Relaxed surfaces of Ti3O6B4N4 (P312)

Miller indices refer to the conventional cell with roughly a = 5.0 Å, c = 8.2 Å. A slab's termination, or an adsorbate's site, needn't be the most stable one. Unless it was free, the lattice is the bulk crystal's, which may come from another functional.

A (0001) slab (8 B, 8 N, 12 O and 6 Ti atoms), relaxed in r2SCAN with the first 17 atoms held:
34
Lattice="5.0601 0 0 -2.53 4.3821 0 0 0 28.3611" pbc="T T F"
N 1.265 0.73 12.555
N 3.795 0.73 12.555
B 0 1.461 12.555
B 2.53 1.461 12.555
N 0 2.921 12.555
N 2.53 2.921 12.555
B -1.265 3.652 12.555
B 1.265 3.652 12.555
O 3.373 0 15.806
O 0.843 1.461 15.806
O -1.687 2.921 15.806
Ti 0 0 16.783
Ti 2.53 1.461 16.783
Ti 0 2.921 16.783
O 1.687 0 17.76
O -0.843 1.461 17.76
O 1.687 2.921 17.76
O 0.831 1.486 7.377
O -1.659 2.919 7.377
O 0.828 4.359 7.377
Ti 0 0 8.207
Ti 2.53 1.461 8.234
Ti 0 2.921 8.628
O 1.669 0.027 9.335
O 4.202 1.432 9.335
O 1.719 2.923 9.335
N 1.265 0.731 21.011
N 3.795 0.73 21.011
B 0 1.461 21.008
B 2.53 1.461 21.011
N 0 2.921 21.006
N 2.531 2.921 21.011
B -1.265 3.652 21.008
B 1.265 3.651 21.008

A (0001) slab (16 B, 16 N, 24 O and 12 Ti atoms), relaxed in r2SCAN:
68
Lattice="5.0601 0 0 0 8.7643 0 0 0 31.6126" pbc="T T F"
O 0.881 5.563 6.64
Ti 4.972 4.648 7.884
O 3.411 5.581 7.92
Ti 1.826 6.524 7.858
O 1.337 8.306 8.012
O 0.248 2.829 8.117
Ti 0.371 1.018 8.658
O 3.895 0.512 8.858
O 0.886 5.586 9.093
N 0.517 1.117 11.278
N 3.041 1.12 11.548
B 1.792 1.858 11.485
B 4.294 1.856 11.464
B 0.513 8.4 11.49
B 3.046 8.419 11.548
N 1.777 3.308 11.588
N 4.309 3.308 11.577
B 0.514 4.046 11.645
B 3.041 4.043 11.629
N 1.778 7.688 11.578
N 4.312 7.691 11.609
N 3.042 5.499 11.682
B 1.773 6.223 11.679
B 4.309 6.226 11.689
N 0.509 5.496 11.785
O 0.867 1.135 14.793
O 0.87 4.054 14.803
O 0.871 6.977 14.8
O 3.346 2.597 14.856
O 3.347 5.514 14.858
O 3.345 8.437 14.852
Ti 5.037 2.596 15.632
Ti 5.043 5.517 15.623
Ti 5.036 8.438 15.626
Ti 2.547 1.135 15.99
Ti 2.554 4.055 15.986
Ti 2.553 6.978 15.98
O 4.243 1.132 16.755
O 1.659 2.595 16.812
O 4.245 4.055 16.761
O 1.663 5.517 16.82
O 4.244 6.979 16.756
O 1.66 8.436 16.809
N 2.021 1.114 19.828
N 4.549 1.117 19.931
B 0.757 1.841 19.934
B 3.281 1.844 19.923
N 0.752 3.306 20.035
N 3.279 3.308 20.003
N 0.753 7.69 20.025
N 3.281 7.69 20.036
B 2.016 8.428 19.967
B 4.549 8.425 19.984
B 2.017 4.018 20.122
B 4.544 4.037 20.065
N 4.549 5.502 20.065
B 0.738 6.24 20.127
B 3.296 6.238 20.149
N 2.013 5.499 20.335
O 1.644 1.204 22.52
O 3.695 4.895 22.754
Ti 2.159 5.4 22.955
O 2.282 7.211 23.496
O 1.193 3.923 23.601
Ti 2.619 0.265 23.728
O 4.179 1.199 23.693
Ti 0.704 2.142 23.755
O 1.649 1.181 24.973

A (2-1-13) slab (24 B, 24 N, 36 O and 18 Ti atoms), relaxed in r2SCAN with the first 34 atoms held:
102
Lattice="8.7643 0 0 4.3821 11.363 0 0 0 25.0804" pbc="T T F"
N 0.73 0.612 11.14
B 3.652 0.612 11.14
N 5.112 0.612 11.14
B 8.034 0.612 11.14
O 4.382 5.003 11.116
O 7.304 5.003 11.116
O 10.225 5.003 11.116
Ti 2.921 6.293 11.14
Ti 5.843 6.293 11.14
Ti 8.764 6.293 11.14
O 4.382 7.583 11.165
O 7.304 7.583 11.165
O 10.225 7.583 11.165
B 5.843 11.13 12.082
N 7.304 11.13 12.082
B 10.225 11.13 12.082
N 11.686 11.13 12.082
O 2.921 3.313 12.999
O 5.843 3.313 12.998
O 8.764 3.313 12.999
Ti 4.382 4.603 13.023
Ti 7.304 4.603 13.023
Ti 10.225 4.603 13.023
O 2.921 5.893 13.048
O 5.843 5.893 13.048
O 8.764 5.893 13.048
N 5.112 10.285 13.023
B 8.034 10.285 13.023
N 9.495 10.285 13.023
B 12.416 10.285 13.023
B 5.843 9.44 13.965
N 7.304 9.44 13.965
B 10.225 9.44 13.965
N 11.686 9.44 13.965
N 5.138 4.018 7.401
N 9.523 4.016 7.399
O 4.382 8.596 7.387
O 7.302 8.589 7.388
O 10.227 8.588 7.384
O 4.383 11.103 7.387
O 7.305 11.095 7.365
O 10.224 11.094 7.372
Ti 5.843 10.029 7.631
Ti 8.764 10.023 7.625
Ti 11.687 10.034 7.642
B 8.28 3.745 7.661
B 3.895 3.778 7.691
B 1.443 3.18 8.339
B 5.824 3.159 8.319
N 2.905 3.15 8.402
N 7.288 3.101 8.355
Ti 4.383 7.991 9.145
Ti 10.224 7.984 9.136
O 2.925 6.748 9.18
O 5.845 6.761 9.189
O 8.759 6.757 9.187
Ti 7.303 8.005 9.155
B 3.66 2.281 9.327
N 5.113 2.297 9.29
B 8.043 2.26 9.306
N 9.496 2.304 9.297
O 5.843 9.388 9.361
O 8.767 9.385 9.356
O 11.684 9.377 9.364
N 2.915 1.446 10.223
N 7.297 1.43 10.207
B 1.459 1.461 10.226
B 5.84 1.45 10.216
O 1.466 1.52 14.815
O 4.376 1.518 14.816
O 7.304 1.511 14.807
B 3.651 8.602 14.892
N 5.107 8.606 14.883
B 8.032 8.597 14.887
N 9.488 8.608 14.884
Ti 2.922 2.917 15.032
Ti 5.844 2.896 15.011
Ti 8.763 2.9 15.016
O 4.387 4.148 14.979
O 7.302 4.142 14.975
O 10.221 4.15 14.982
B 5.852 7.784 15.789
N 7.305 7.75 15.814
B 10.233 7.79 15.794
N 11.687 7.761 15.824
Ti 1.461 0.883 16.547
Ti 7.303 0.873 16.541
Ti 4.38 0.885 16.55
N 5.097 6.936 16.735
N 9.478 6.933 16.733
O 2.92 2.321 16.788
O 5.845 2.318 16.778
O 8.764 2.317 16.778
B 3.634 6.881 16.777
B 8.015 6.89 16.786
O 4.383 11.174 16.808
O 7.304 11.179 16.821
O 10.222 11.175 16.809
B 6.088 6.306 17.446
B 10.469 6.282 17.423
N 2.948 6.017 17.692
N 7.33 6.059 17.732

A (11-23) slab (24 B, 24 N, 36 O and 18 Ti atoms), relaxed in r2SCAN with the first 41 atoms held:
102
Lattice="8.7643 0 0 -4.3821 11.363 0 0 0 25.6585" pbc="T T F"
O 1.461 3.543 10.777
O 4.382 3.543 10.777
O 7.304 3.543 10.777
B -2.921 8.216 11.116
N -1.461 8.216 11.116
B 1.461 8.216 11.116
N 2.921 8.216 11.116
O 0 1.526 11.454
O 2.921 1.526 11.454
O 5.843 1.526 11.454
Ti 0 3.38 12.057
Ti 2.921 3.38 12.057
Ti 5.843 3.38 12.057
B -0.73 9.061 12.057
N 0.73 9.061 12.057
B 3.652 9.061 12.057
N 5.112 9.061 12.057
O 0 5.233 12.66
O 2.921 5.233 12.66
O 5.843 5.233 12.66
B -2.921 9.906 12.998
N -1.461 9.906 12.998
B 1.461 9.906 12.998
N 2.921 9.906 12.998
O 1.461 3.216 13.337
O 4.382 3.216 13.337
O 7.304 3.216 13.337
Ti -1.461 5.07 13.94
Ti 1.461 5.07 13.94
Ti 4.382 5.07 13.94
N -3.652 10.751 13.94
B -0.73 10.751 13.94
N 0.73 10.751 13.94
B 3.652 10.751 13.94
O -1.461 6.923 14.543
O 1.461 6.923 14.543
O 4.382 6.923 14.543
B 1.461 0.233 14.881
N 2.921 0.233 14.881
B 5.843 0.233 14.881
N 7.304 0.233 14.881
O 1.461 0.024 6.993
O 4.382 0.02 6.994
O 7.303 0.025 6.992
N -1.432 4.786 7.395
N 2.949 4.787 7.396
B 1.706 5.042 7.668
B 6.089 5.036 7.672
Ti 0 0.207 8.069
Ti 2.922 0.197 8.072
Ti 5.843 0.206 8.069
B -0.748 5.645 8.31
B 3.636 5.637 8.318
N 0.715 5.7 8.355
N 5.099 5.693 8.361
O 0.008 1.891 8.838
O 2.92 1.878 8.843
O 5.838 1.895 8.835
N -1.459 6.541 9.255
N 2.923 6.53 9.264
B 1.469 6.553 9.292
B 5.851 6.556 9.29
O -2.925 11.22 9.495
O 0.005 11.224 9.495
O 2.92 11.234 9.492
Ti 1.462 1.582 10.195
Ti 4.381 1.589 10.191
Ti 7.304 1.597 10.189
B -0.732 7.379 10.189
N 0.725 7.395 10.185
B 3.65 7.374 10.193
N 5.106 7.395 10.185
O -0.001 4.939 15.206
O 2.922 4.941 15.208
O 5.844 4.94 15.206
B 3.666 1.05 15.788
N 0.735 1.064 15.823
N 5.119 1.066 15.823
B 8.046 1.057 15.782
Ti 0 6.878 15.801
Ti 2.921 6.89 15.793
Ti 5.843 6.871 15.805
O -2.917 8.611 16.481
O -0.005 8.614 16.477
O 2.923 8.622 16.474
N 2.911 1.892 16.736
N 7.294 1.914 16.721
B 1.448 1.942 16.783
B 5.83 1.956 16.774
O -1.459 6.588 17.162
O 1.463 6.603 17.158
O 4.378 6.597 17.159
B 3.898 2.546 17.432
B -0.48 2.552 17.427
N 0.764 2.779 17.718
N 5.143 2.791 17.708
Ti -1.462 8.285 17.908
Ti 1.46 8.295 17.902
Ti 4.384 8.291 17.905
O -2.922 8.47 18.985
O 0 8.478 18.981
O 2.922 8.483 18.979
